Relaxed structures: La0.5Bi0.5Al0.5Sc0.5O3/Sr0.5Pb0.5Sn0.5Ti0.5O3 on K0.5Ag0.5NbO3(001)

Each layer is strained to the substrate's lattice, and an alloy is one ordered cell. In a superlattice, the layers' middles were held while the interfaces relaxed.

Bulk La0.5Bi0.5Al0.5Sc0.5O3, strained in its (001) plane, started from a⁻a⁻c⁺ tilts (La0.5Bi0.5Al0.5Sc0.5O3), relaxed in r2SCAN:
{"group": "P-1", "cell": {"a": 5.603, "b": 5.603, "c": 7.773, "alpha": 90.0, "beta": 90.07, "gamma": 90.0}, "sites": [["Al", "1a", 0, 0, 0], ["Al", "1h", 0.5, 0.5, 0.5], ["Bi", "2i", 0.4578, 0.9969, 0.2474], ["La", "2i", 0.0329, 0.4937, 0.7484], ["O", "2i", 0.0298, 0.0737, 0.2381], ["O", "2i", 0.1982, 0.7192, 0.0357], ["O", "2i", 0.2204, 0.6996, 0.4627], ["O", "2i", 0.2827, 0.1966, 0.9563], ["O", "2i", 0.2949, 0.2277, 0.5468], ["O", "2i", 0.4895, 0.5867, 0.739], ["Sc", "1b", 0, 0, 0.5], ["Sc", "1e", 0.5, 0.5, 0]]}

Bulk La0.5Bi0.5Al0.5Sc0.5O3, strained in its (001) plane, started from a⁻a⁻c⁻ tilts (La0.5Bi0.5Al0.5Sc0.5O3), relaxed in r2SCAN:
{"group": "P-1", "cell": {"a": 5.603, "b": 5.603, "c": 7.803, "alpha": 90.07, "beta": 91.5, "gamma": 90.0}, "sites": [["Al", "1a", 0, 0, 0], ["Al", "1h", 0.5, 0.5, 0.5], ["Bi", "2i", 0.4453, 0.0093, 0.2384], ["La", "2i", 0.0028, 0.4967, 0.7441], ["O", "2i", 0.0335, 0.0651, 0.2369], ["O", "2i", 0.1998, 0.7216, 0.0342], ["O", "2i", 0.2199, 0.3012, 0.5264], ["O", "2i", 0.2817, 0.1953, 0.97], ["O", "2i", 0.2846, 0.7651, 0.4565], ["O", "2i", 0.4993, 0.4239, 0.2608], ["Sc", "1b", 0, 0, 0.5], ["Sc", "1e", 0.5, 0.5, 0]]}

A superlattice of the two layers (6 Al, 6 Bi, 5 La, 72 O, 6 Pb, 5 Sc, 6 Sn, 7 Sr and 7 Ti atoms), relaxed in r2SCAN:
120
Lattice="5.603 0 0 0 5.603 0 -0.0557 -0.7204 47.6347" pbc="T T T"
Ti 2.662 2.84 0.004
O 4.251 4.179 0.187
O 4.216 1.328 0.267
O 0.305 0.108 1.814
Bi 5.424 2.411 1.799
O 2.55 2.783 1.935
La 2.79 5.537 1.899
O 4.296 1.532 3.507
O 3.896 4.305 3.688
Al 2.789 2.716 3.863
Sc 0.007 5.482 3.855
O 1.703 1.13 4.037
O 1.32 3.898 4.203
O 3.227 2.636 5.746
La 2.774 5.474 5.769
Bi 5.542 2.963 5.94
O 5.24 5.264 5.935
O 1.551 4.286 7.534
O 1.085 1.379 7.566
Sc 2.792 2.597 7.8
Al -0.009 5.398 7.8
O 4.499 3.814 8.035
O 4.034 0.908 8.067
O 0.353 -0.065 9.648
Bi 0.041 2.241 9.66
O 2.363 2.54 9.834
La 2.808 5.33 9.796
O 4.273 1.296 11.361
O 3.902 4.069 11.495
Al 2.788 2.494 11.7
Sc -0.014 5.296 11.7
O 1.673 0.919 11.906
O 1.302 3.693 12.04
O 3.212 2.449 13.566
La 2.767 5.262 13.604
Bi 5.534 2.747 13.741
O 5.222 5.054 13.753
O 1.025 1.214 15.384
O 1.553 4.11 15.402
Sc 2.806 2.382 15.583
Al 5.541 5.219 15.599
O 3.921 0.635 15.784
O 4.515 3.577 15.821
O 0.226 -0.223 17.447
Bi 0.132 2.124 17.502
O 2.408 2.275 17.62
La 2.749 5.135 17.578
O 3.813 3.904 19.299
O 4.334 1.249 19.418
Al 2.696 2.31 19.518
Sc 5.555 5.124 19.487
O 1.643 0.714 19.63
O 1.091 3.364 19.603
Bi 5.318 2.45 21.236
O 3.046 2.405 21.439
O 5.306 4.762 21.501
Sr 2.719 5.081 21.487
O 1.235 1.027 23.211
O 1.588 3.799 23.415
O 3.922 0.671 23.532
Ti 2.728 2.249 23.461
Sn 5.551 5.052 23.501
O 4.289 3.419 23.678
O 2.557 2.163 25.43
Pb 5.567 2.255 25.476
O 0.134 5.03 25.534
Sr 2.768 5.02 25.484
O 4.355 0.923 27.378
O 4.003 3.811 27.393
Sn 2.753 2.192 27.489
Ti -0.027 5.018 27.503
O 1.532 0.555 27.599
O 1.159 3.464 27.61
O 2.917 2.129 29.55
Pb 5.523 2.173 29.515
Sr 2.783 4.985 29.502
O 5.415 5.051 29.466
O 1.602 3.752 31.386
O 1.215 0.992 31.499
Ti 2.764 2.178 31.521
O 4.313 3.364 31.544
Sn -0.037 4.979 31.521
O 3.927 0.604 31.657
Pb -0.001 2.213 33.526
O 2.622 2.268 33.492
Sr 2.76 4.962 33.547
O 0.083 4.839 33.578
O 4.358 0.882 35.395
Sn 2.76 2.154 35.55
O 3.993 3.786 35.535
Ti -0.042 4.955 35.55
O 1.527 0.521 35.565
O 1.162 3.425 35.704
O 5.436 -0.532 37.522
O 2.897 2.039 37.607
Pb 5.52 2.095 37.573
Sr 2.76 4.948 37.552
O 1.596 3.704 39.463
O 1.189 0.952 39.559
Ti 2.747 2.121 39.59
O 4.304 3.3 39.629
Sn 5.551 4.929 39.607
O 3.898 0.541 39.725
Pb -0.019 2.179 41.615
O 2.59 2.185 41.587
Sr 2.738 4.912 41.641
O 0.079 4.779 41.673
O 4.347 0.825 43.538
Sn 2.735 2.089 43.648
O 3.963 3.73 43.606
O 1.502 0.456 43.728
Ti 5.532 4.874 43.72
O 1.137 3.357 43.829
O 5.373 -0.65 45.691
O 2.968 2.023 45.708
Pb 5.45 1.958 45.666
Sr 2.735 4.871 45.669
O 1.332 0.712 47.502
O 1.433 3.581 47.498
Al -0.053 4.785 47.575
